Relaxed surfaces of ScAgCl4 (Cmmm)

Miller indices refer to the conventional cell with roughly a = 9.0 Å, b = 8.8 Å, c = 3.8 Å. A slab's termination, or an adsorbate's site, needn't be the most stable one. Unless it was free, the lattice is the bulk crystal's, which may come from another functional.

A (100) slab (3 Ag, 12 Cl and 3 Sc atoms), relaxed in r2SCAN:
18
Lattice="3.8008 0 0 0 8.5775 0 0 0 27.4974" pbc="T T F"
Cl 1.9 0 7.411
Cl 0 2.471 9.03
Cl 0 6.107 9.03
Sc 0 0 9.055
Ag 1.9 4.289 9.273
Cl 1.9 0 10.768
Cl 1.9 4.289 12.071
Ag 1.9 0 13.749
Cl 0 1.844 13.749
Sc 0 4.289 13.749
Cl 0 6.734 13.749
Cl 1.9 4.289 15.426
Cl 1.9 0 16.73
Ag 1.9 4.289 18.225
Sc 0 0 18.443
Cl 0 2.471 18.467
Cl 0 6.107 18.467
Cl 1.9 0 20.087

A (310) slab (10 Ag, 40 Cl and 10 Sc atoms), relaxed in r2SCAN with the first 26 atoms held:
60
Lattice="7.6016 0 0 0 13.6694 0 0 0 29.6541" pbc="T T F"
Sc 0 8.714 11.93
Sc 3.801 8.714 11.93
Cl 0 6.409 12.757
Cl 3.801 6.409 12.757
Cl 1.9 0.072 13.244
Cl 5.701 0.072 13.244
Ag 1.9 4.677 13.379
Ag 5.701 4.677 13.379
Cl 1.9 9.282 13.514
Cl 5.701 9.282 13.514
Cl 0 2.946 14
Cl 3.801 2.946 14
Sc 0 0.64 14.827
Sc 3.801 0.64 14.827
Cl 0 12.005 15.654
Cl 3.801 12.005 15.654
Cl 1.9 5.668 16.14
Cl 5.701 5.668 16.14
Ag 1.9 10.273 16.275
Ag 5.701 10.273 16.275
Cl 1.9 1.209 16.41
Cl 5.701 1.209 16.41
Cl 0 8.541 16.897
Cl 3.801 8.541 16.897
Sc 0 6.236 17.724
Sc 3.801 6.236 17.724
Cl 1.9 2.596 7.364
Cl 5.701 2.66 7.413
Cl 0.105 5.195 8.919
Cl 3.696 5.195 8.919
Sc 0.033 2.81 9.006
Sc 3.768 2.81 9.006
Cl 3.804 0.312 9.213
Cl 7.598 0.312 9.213
Cl 5.701 8.249 10.31
Cl 1.9 8.166 10.388
Ag 5.701 5.55 10.499
Ag 1.9 12.789 10.532
Ag 5.701 12.787 10.538
Cl 1.9 2.84 10.767
Cl 5.701 2.807 10.794
Cl -0.001 11.032 11.192
Cl 3.801 11.032 11.192
Cl 0.001 3.918 18.462
Cl 3.8 3.918 18.462
Cl 1.9 12.144 18.86
Cl 5.701 12.11 18.887
Ag 1.9 2.163 19.116
Ag 5.701 2.161 19.122
Ag 1.9 9.4 19.155
Cl 1.9 6.701 19.344
Cl 5.701 6.784 19.266
Cl 0.003 0.969 20.441
Cl 3.798 0.969 20.441
Sc 3.834 12.14 20.648
Sc 7.569 12.14 20.648
Cl 3.906 9.756 20.735
Cl 7.496 9.756 20.735
Cl 1.9 12.29 22.241
Cl 5.701 12.354 22.291

A (110) slab (6 Ag, 24 Cl and 6 Sc atoms), relaxed in r2SCAN with the first 18 atoms held:
36
Lattice="6.3012 0 0 0 7.6016 0 0 0 33.7524" pbc="T T F"
Cl 5.097 0 12.386
Cl 5.097 3.801 12.386
Ag 3.845 1.9 13.734
Ag 3.845 5.701 13.734
Cl 2.593 0 15.082
Cl 2.593 3.801 15.082
Cl 5.995 1.9 15.731
Cl 5.995 5.701 15.731
Sc 0.926 0 16.876
Sc 0.926 3.801 16.876
Cl 2.159 1.9 18.021
Cl 2.159 5.701 18.021
Cl 5.561 0 18.67
Cl 5.561 3.801 18.67
Ag 4.308 1.9 20.018
Ag 4.308 5.701 20.018
Cl 3.056 0 21.366
Cl 3.056 3.801 21.366
Cl 2.099 0.206 8.811
Cl 2.099 3.595 8.811
Cl 5.731 5.701 9.339
Cl 5.475 1.9 9.526
Ag 3.244 5.701 9.497
Sc 0.499 0.076 10.59
Sc 0.499 3.725 10.59
Cl 1.673 5.701 11.823
Cl 1.682 1.9 11.856
Cl 0.18 1.9 21.93
Cl 0.171 5.701 21.897
Sc 1.353 3.877 23.163
Sc 1.353 7.526 23.163
Cl 2.679 5.701 24.226
Ag 4.909 1.9 24.256
Cl 2.423 1.9 24.413
Cl 6.055 4.006 24.942
Cl 6.055 7.396 24.942
